Relaxed crystal structures

Sb2AsSe (Cm), relaxed in r2SCAN+D4:
{"group": "Cm", "cell": {"a": 12.034, "b": 3.891, "c": 4.49, "beta": 95.68}, "sites": [["Sb", "2a", 0, 0, 0], ["Sb", "2a", 0.2564, 0, 0.3617], ["As", "2a", 0.4812, 0, 0.4015], ["Se", "2a", 0.7651, 0, 0.859]]}

Ga2SbSe (P-3m1), relaxed in r2SCAN+D4:
{"group": "P-3m1", "cell": {"a": 4.096, "c": 14.81}, "sites": [["Ga", "2c", 0, 0, 0.0821], ["Sb", "2d", "1/3", "2/3", 0.1509], ["Ga", "2d", "1/3", "2/3", 0.3264], ["Se", "2d", "1/3", "2/3", 0.6081]]}

Ga2SbSe (P-3m1), relaxed in optB88-vdW:
{"group": "P-3m1", "cell": {"a": 4.168, "c": 14.903}, "sites": [["Ga", "2c", 0, 0, 0.0831], ["Sb", "2d", "1/3", "2/3", 0.1516], ["Ga", "2d", "1/3", "2/3", 0.3292], ["Se", "2d", "1/3", "2/3", 0.6043]]}

Al2SbSe (R3m), relaxed in r2SCAN+D4:
{"group": "R3m", "cell": {"a": 4.088, "c": 45.258}, "sites": [["Al", "3a", 0, 0, 0.0288], ["Al", "3a", 0, 0, 0.972], ["Sb", "3a", 0, 0, 0.3862], ["Sb", "3a", 0, 0, 0.2812], ["Al", "3a", 0, 0, 0.4433], ["Al", "3a", 0, 0, 0.2241], ["Se", "3a", 0, 0, 0.7976], ["Se", "3a", 0, 0, 0.5364]]}

Sb2Se3 (P21/c), relaxed in r2SCAN+D4:
{"group": "P2_1/n", "cell": {"a": 13.068, "b": 10.303, "c": 4.336, "beta": 90.54}, "sites": [["Sb", "4e", 0.2606, 0.1827, 0.889], ["Sb", "4e", 0.4883, 0.3249, 0.3885], ["Se", "4e", 0.3987, 0.1075, 0.4938], ["Se", "4e", 0.3453, 0.4078, -0.0023], ["Se", "4e", 0.1204, 0.2969, 0.5304]]}

Sb2SeS2 (R-3m), relaxed in r2SCAN+D4:
{"group": "R-3m", "cell": {"a": 3.939, "c": 28.443}, "sites": [["Se", "3a", 0, 0, 0], ["Sb", "6c", 0, 0, 0.401], ["S", "6c", 0, 0, 0.2165]]}

Sb2Se3 (R-3m), relaxed in r2SCAN+D4:
{"group": "R-3m", "cell": {"a": 4.032, "c": 29.174}, "sites": [["Se", "3a", 0, 0, 0], ["Sb", "6c", 0, 0, 0.3977], ["Se", "6c", 0, 0, 0.2161]]}

Sb2Se3 (P-3c1), relaxed in r2SCAN+D4:
{"group": "P-3c1", "cell": {"a": 10.643, "c": 20.294}, "sites": [["Se", "2b", 0, 0, 0], ["Se", "12g", 0.1413, 0.4277, -0.003], ["Sb", "4d", "1/3", "2/3", 0.098], ["Sb", "12g", 0.4748, 0.0976, 0.0929], ["Sb", "12g", 0.1937, 0.2391, 0.092], ["Se", "4d", "1/3", "2/3", 0.8308], ["Se", "12g", 0.8154, 0.7598, 0.1683], ["Se", "12g", 0.5205, 0.9011, 0.1706]]}

Ta4Sb7Se17 (P3), relaxed in r2SCAN+D4:
{"group": "P3", "cell": {"a": 6.97, "c": 17.265}, "sites": [["Ta", "1a", 0, 0, 0], ["Ta", "3d", 0.5098, 0.0188, -0.0026], ["Se", "3d", 0.1777, 0.3543, 0.093], ["Se", "1c", "2/3", "1/3", 0.0989], ["Se", "3d", 0.1648, 0.3321, 0.9054], ["Se", "1c", "2/3", "1/3", 0.8972], ["Sb", "1a", 0, 0, 0.1851], ["Se", "3d", 0.3358, 0.002, 0.3161], ["Sb", "3d", 0.6697, -0.0003, 0.4073], ["Se", "1a", 0, 0, 0.5121], ["Se", "1b", "1/3", "2/3", 0.5149], ["Se", "1c", "2/3", "1/3", 0.5143], ["Sb", "3d", 0.3361, 0.0006, 0.6257], ["Se", "3d", 0.6644, 0.0011, 0.7142]]}

Ti4Sb7Se17 (P3), relaxed in r2SCAN+D4:
{"group": "P3", "cell": {"a": 7.12, "c": 16.857}, "sites": [["Ti", "1a", 0, 0, 0], ["Ti", "3d", 0.5073, 0.0125, 0.0036], ["Se", "3d", 0.1708, 0.339, 0.0959], ["Se", "1c", "2/3", "1/3", 0.0982], ["Se", "3d", 0.8309, 0.6649, 0.9131], ["Se", "1b", "1/3", "2/3", 0.9195], ["Sb", "1a", 0, 0, 0.2008], ["Se", "3d", 0.3334, 0.0103, 0.3177], ["Sb", "3d", 0.6775, 0.0089, 0.4102], ["Se", "1a", 0, 0, 0.5121], ["Se", "1b", "1/3", "2/3", 0.5245], ["Se", "1c", "2/3", "1/3", 0.5123], ["Sb", "3d", 0.334, -0.011, 0.6304], ["Se", "3d", 0.6569, -0.0103, 0.718]]}

Nb5Sb9Se20 (P1), relaxed in r2SCAN+D4:
{"group": "P1", "cell": {"a": 6.934, "b": 6.935, "c": 22.019, "alpha": 84.11, "beta": 82.29, "gamma": 60.55}, "sites": [["Nb", "1a", 0, 0, 0], ["Nb", "1a", 0.0002, 0.5197, 0.0004], ["Nb", "1a", 0.5102, 0.5054, 0.999], ["Nb", "1a", 0.5221, 0.9923, 0.9997], ["Nb", "1a", 0.5621, 0.53, 0.8503], ["Sb", "1a", 0.083, 0.2976, 0.5026], ["Sb", "1a", 0.1127, 0.0999, 0.2948], ["Sb", "1a", 0.2227, 0.6297, 0.4873], ["Sb", "1a", 0.2829, 0.8717, 0.6934], ["Sb", "1a", 0.4538, 0.4303, 0.2966], ["Sb", "1a", 0.6052, 0.2283, 0.6979], ["Sb", "1a", 0.6236, 0.2041, 0.4728], ["Sb", "1a", 0.7797, 0.7643, 0.2866], ["Sb", "1a", 0.9374, 0.5446, 0.698], ["Se", "1a", 0.1094, 0.7314, 0.3746], ["Se", "1a", 0.1121, 0.4602, 0.2219], ["Se", "1a", 0.2718, 0.5625, 0.7762], ["Se", "1a", 0.3115, 0.8269, 0.075], ["Se", "1a", 0.3169, 0.3224, 0.0741], ["Se", "1a", 0.3332, 0.1892, 0.5917], ["Se", "1a", 0.3597, 0.8542, 0.9241], ["Se", "1a", 0.3695, 0.3439, 0.9249], ["Se", "1a", 0.4067, 0.0588, 0.4185], ["Se", "1a", 0.4933, 0.7356, 0.2207], ["Se", "1a", 0.6381, 0.8126, 0.7784], ["Se", "1a", 0.6394, 0.5553, 0.624], ["Se", "1a", 0.7646, 0.3926, 0.3743], ["Se", "1a", 0.8131, 0.8258, 0.0787], ["Se", "1a", 0.8152, 0.3275, 0.0751], ["Se", "1a", 0.8527, 0.078, 0.2204], ["Se", "1a", 0.8651, 0.2098, 0.7764], ["Se", "1a", 0.8693, 0.8485, 0.9212], ["Se", "1a", 0.8732, 0.3475, 0.9237], ["Se", "1a", 0.9718, 0.8912, 0.6291]]}

V4Sb7Se17 (P1), relaxed in r2SCAN+D4:
{"group": "P1", "cell": {"a": 7.062, "b": 7.064, "c": 16.865, "alpha": 82.5, "beta": 86.42, "gamma": 60.13}, "sites": [["V", "1a", 0, 0, 0], ["V", "1a", 0.0131, 0.568, 0.9971], ["V", "1a", 0.5061, 0.5016, 0.0012], ["V", "1a", 0.5698, 0.0094, 0.9977], ["Sb", "1a", 0.1885, 0.991, 0.5866], ["Sb", "1a", 0.1895, 0.7274, 0.3638], ["Sb", "1a", 0.5152, 0.0666, 0.3633], ["Sb", "1a", 0.5284, 0.3261, 0.5857], ["Sb", "1a", 0.5296, 0.5888, 0.8177], ["Sb", "1a", 0.8542, 0.6652, 0.5864], ["Sb", "1a", 0.8566, 0.4006, 0.3635], ["Se", "1a", 0.1837, 0.6375, 0.6783], ["Se", "1a", 0.1865, 0.6614, 0.0936], ["Se", "1a", 0.1881, 0.0959, 0.2725], ["Se", "1a", 0.1894, 0.3638, 0.4752], ["Se", "1a", 0.1925, 0.1703, 0.0621], ["Se", "1a", 0.3485, 0.3745, 0.9033], ["Se", "1a", 0.3525, 0.8912, 0.914], ["Se", "1a", 0.5168, 0.4297, 0.2746], ["Se", "1a", 0.5213, 0.6949, 0.4767], ["Se", "1a", 0.5287, 0.9654, 0.6788], ["Se", "1a", 0.6867, 0.6561, 0.0825], ["Se", "1a", 0.6936, 0.1531, 0.0943], ["Se", "1a", 0.8526, 0.7563, 0.2737], ["Se", "1a", 0.854, 0.0283, 0.4807], ["Se", "1a", 0.8595, 0.8916, 0.896], ["Se", "1a", 0.8598, 0.2919, 0.6785], ["Se", "1a", 0.8657, 0.3807, 0.9132]]}

Sb2TeSe2 (P-3c1), relaxed in r2SCAN+D4:
{"group": "P-3c1", "cell": {"a": 10.888, "c": 20.743}, "sites": [["Te", "2b", 0, 0, 0], ["Te", "12g", 0.1414, 0.43, -0.0042], ["Sb", "4d", "1/3", "2/3", 0.1091], ["Sb", "12g", 0.4719, 0.0997, 0.1012], ["Sb", "12g", 0.1984, 0.2411, 0.0975], ["Se", "4d", "1/3", "2/3", 0.8271], ["Se", "12g", 0.8206, 0.7569, 0.1714], ["Se", "12g", 0.5179, 0.8989, 0.1748]]}

Ti4Sb7Se17 (P-1), relaxed in r2SCAN+D4:
{"group": "P-1", "cell": {"a": 7.054, "b": 7.054, "c": 34.664, "alpha": 88.76, "beta": 94.75, "gamma": 120.01}, "sites": [["Sb", "2i", 0.6086, 0.3895, -0.0026], ["Se", "2i", 0.4463, 0.098, 0.0772], ["Se", "2i", -0.0543, 0.1007, 0.0769], ["Se", "2i", 0.4484, 0.5988, 0.0791], ["Se", "2i", -0.0523, 0.5997, 0.0772], ["Ti", "2i", 0.1317, -0.0587, 0.1223], ["Ti", "2i", 0.6414, -0.0505, 0.1226], ["Ti", "2i", 0.1241, 0.4335, 0.1226], ["Ti", "2i", 0.6395, 0.4322, 0.1223], ["Se", "2i", 0.3218, 0.2791, 0.1656], ["Se", "2i", 0.8232, 0.2777, 0.168], ["Se", "2i", 0.3225, 0.7787, 0.1651], ["Se", "2i", 0.8199, 0.7751, 0.1655], ["Se", "2i", -0.1098, -0.0251, 0.2624], ["Se", "2i", 0.2156, 0.6314, 0.2625], ["Se", "2i", 0.5586, 0.3015, 0.2624], ["Sb", "2i", 0.5794, -0.0198, 0.3065], ["Sb", "2i", -0.0898, 0.6379, 0.3064], ["Sb", "2i", 0.2372, 0.3068, 0.3065], ["Se", "2i", 0.2683, -0.018, 0.3609], ["Se", "2i", 0.6016, 0.6491, 0.3617], ["Se", "2i", -0.0666, 0.3148, 0.3591], ["Sb", "2i", -0.0414, -0.0159, 0.4147], ["Sb", "2i", 0.2983, 0.659, 0.4146], ["Sb", "2i", 0.623, 0.3236, 0.4146], ["Se", "2i", 0.6452, -0.0086, 0.4587], ["Se", "2i", -0.0202, 0.6637, 0.4589], ["Se", "2i", 0.3174, 0.3289, 0.4587]]}

Ti4Sb7Se17 (P1), relaxed in r2SCAN+D4:
{"group": "P1", "cell": {"a": 14.151, "b": 7.064, "c": 18.492, "alpha": 82.64, "beta": 101.27, "gamma": 120}, "sites": [["Ti", "1a", 0, 0, 0], ["Ti", "1a", 0.2423, -0.016, -0.0068], ["Ti", "1a", 0.4975, -0.0052, -0.0082], ["Ti", "1a", 0.7516, 0.0024, -0.0005], ["Ti", "1a", -0.0018, 0.4963, 0.0009], ["Ti", "1a", 0.2423, 0.4997, -0.0055], ["Ti", "1a", 0.5059, 0.5116, -0.0098], ["Ti", "1a", 0.7572, 0.5052, -0.0001], ["Se", "1a", 0.1043, 0.3249, 0.0841], ["Se", "1a", 0.352, 0.3284, 0.0723], ["Se", "1a", 0.598, 0.3227, 0.0797], ["Se", "1a", 0.8531, 0.323, 0.0858], ["Se", "1a", 0.1046, 0.8259, 0.0832], ["Se", "1a", 0.3499, 0.8246, 0.0786], ["Se", "1a", 0.5993, 0.8227, 0.0799], ["Se", "1a", 0.8529, 0.8237, 0.0848], ["Se", "1a", 0.1421, 0.1708, 0.9129], ["Se", "1a", 0.3952, 0.1772, 0.9111], ["Se", "1a", 0.6498, 0.1783, 0.9147], ["Se", "1a", 0.8975, 0.1768, 0.9152], ["Se", "1a", 0.1412, 0.6694, 0.9103], ["Se", "1a", 0.3936, 0.672, 0.9102], ["Se", "1a", 0.6539, 0.6801, 0.9129], ["Se", "1a", 0.8975, 0.6747, 0.9147], ["Sb", "1a", 0.39, 0.2987, 0.2158], ["Sb", "1a", 0.5142, 0.1081, 0.215], ["Se", "1a", 0.4424, 0.0388, 0.3558], ["Se", "1a", 0.9312, 0.0549, 0.3525], ["Se", "1a", 0.0914, 0.7181, 0.3513], ["Se", "1a", 0.5897, 0.685, 0.3542], ["Se", "1a", 0.2591, 0.3686, 0.3551], ["Se", "1a", 0.7602, 0.3733, 0.3502], ["Sb", "1a", 0.2677, 0.0335, 0.4381], ["Sb", "1a", 0.79, 0.0476, 0.4401], ["Sb", "1a", 0.4582, 0.6851, 0.4431], ["Sb", "1a", 0.9483, 0.702, 0.4345], ["Sb", "1a", 0.1121, 0.365, 0.4373], ["Sb", "1a", 0.6189, 0.3635, 0.4363], ["Se", "1a", 0.1382, 0.0237, 0.532], ["Se", "1a", 0.6382, 0.0094, 0.5415], ["Se", "1a", 0.3056, 0.6859, 0.5468], ["Se", "1a", 0.8106, 0.6998, 0.5458], ["Se", "1a", 0.4741, 0.3527, 0.5417], ["Se", "1a", 0.9673, 0.3546, 0.5343], ["Sb", "1a", 0.4971, 0.0034, 0.6456], ["Sb", "1a", 0.988, -0.002, 0.6473], ["Sb", "1a", 0.1743, 0.6764, 0.6477], ["Sb", "1a", 0.6625, 0.6724, 0.6417], ["Sb", "1a", 0.3311, 0.3529, 0.6461], ["Sb", "1a", 0.831, 0.3491, 0.6476], ["Se", "1a", 0.3492, -0.0077, 0.7293], ["Se", "1a", 0.8519, 0.0026, 0.7292], ["Se", "1a", 0.5122, 0.6616, 0.7285], ["Se", "1a", 1.0079, 0.6695, 0.7295], ["Se", "1a", 0.1907, 0.3504, 0.7308], ["Se", "1a", 0.685, 0.3326, 0.7285]]}

Ti4Sb7Se17 (P1), relaxed in r2SCAN+D4:
{"group": "P1", "cell": {"a": 14.143, "b": 7.163, "c": 18.221, "alpha": 73.68, "beta": 98.95, "gamma": 119.59}, "sites": [["Ti", "1a", 0, 0, 0], ["Ti", "1a", 0.2489, 0.0055, 0.0014], ["Ti", "1a", 0.5185, 0.0308, 0.0062], ["Ti", "1a", 0.7607, 0.0199, 0.0055], ["Ti", "1a", -0.0018, 0.5204, 0.0017], ["Ti", "1a", 0.2768, 0.5364, 0.0021], ["Ti", "1a", 0.5208, 0.5285, 0.0067], ["Ti", "1a", 0.7575, 0.5169, 0.0066], ["Se", "1a", 0.096, 0.297, 0.0797], ["Se", "1a", 0.3485, 0.2947, 0.0925], ["Se", "1a", 0.598, 0.2911, 0.0965], ["Se", "1a", 0.8463, 0.2906, 0.0934], ["Se", "1a", 0.0911, 0.7871, 0.0905], ["Se", "1a", 0.347, 0.7984, 0.0907], ["Se", "1a", 0.5997, 0.7951, 0.0949], ["Se", "1a", 0.8477, 0.7934, 0.0925], ["Se", "1a", 0.1762, 0.2506, 0.9196], ["Se", "1a", 0.4257, 0.2449, 0.9241], ["Se", "1a", 0.6763, 0.2497, 0.9181], ["Se", "1a", 0.9238, 0.2458, 0.9168], ["Se", "1a", 0.1744, 0.7428, 0.9192], ["Se", "1a", 0.4331, 0.7568, 0.9171], ["Se", "1a", 0.6762, 0.7502, 0.9177], ["Se", "1a", 0.9199, 0.7448, 0.9124], ["Sb", "1a", 0.1134, 0.2184, 0.2279], ["Sb", "1a", 0.3345, 0.4351, 0.2216], ["Se", "1a", 0.4534, 0.1619, 0.3211], ["Se", "1a", 0.9177, 0.2431, 0.31], ["Se", "1a", 0.1585, 0.7625, 0.3394], ["Se", "1a", 0.5689, 0.78, 0.3322], ["Se", "1a", 0.2621, 0.3373, 0.3733], ["Se", "1a", 0.7619, 0.6025, 0.2917], ["Sb", "1a", 0.3043, 0.0047, 0.4272], ["Sb", "1a", 0.7658, 0.1356, 0.4087], ["Sb", "1a", 0.4375, 0.6875, 0.44], ["Sb", "1a", 0.9208, 0.8467, 0.3725], ["Sb", "1a", 0.0643, 0.3754, 0.4334], ["Sb", "1a", 0.6135, 0.455, 0.3949], ["Se", "1a", 0.1204, -0.0885, 0.5591], ["Se", "1a", 0.5965, -0.0394, 0.5323], ["Se", "1a", 0.2215, 0.5099, 0.5618], ["Se", "1a", 0.8018, 0.7981, 0.4833], ["Se", "1a", 0.4592, 0.3583, 0.5354], ["Se", "1a", 0.9183, 0.4236, 0.4908], ["Sb", "1a", 0.4324, -0.1321, 0.6499], ["Sb", "1a", 0.9387, -0.0567, 0.6488], ["Sb", "1a", 0.1091, 0.5425, 0.6565], ["Sb", "1a", 0.6052, 0.6077, 0.6304], ["Sb", "1a", 0.2485, 0.1578, 0.654], ["Sb", "1a", 0.7562, 0.281, 0.6441], ["Se", "1a", 0.2721, -0.2529, 0.7449], ["Se", "1a", 0.7941, -0.0407, 0.7239], ["Se", "1a", 0.4693, 0.5438, 0.7279], ["Se", "1a", 0.888, 0.5477, 0.7307], ["Se", "1a", 0.1002, 0.0792, 0.7469], ["Se", "1a", 0.5849, 0.15, 0.7265]]}
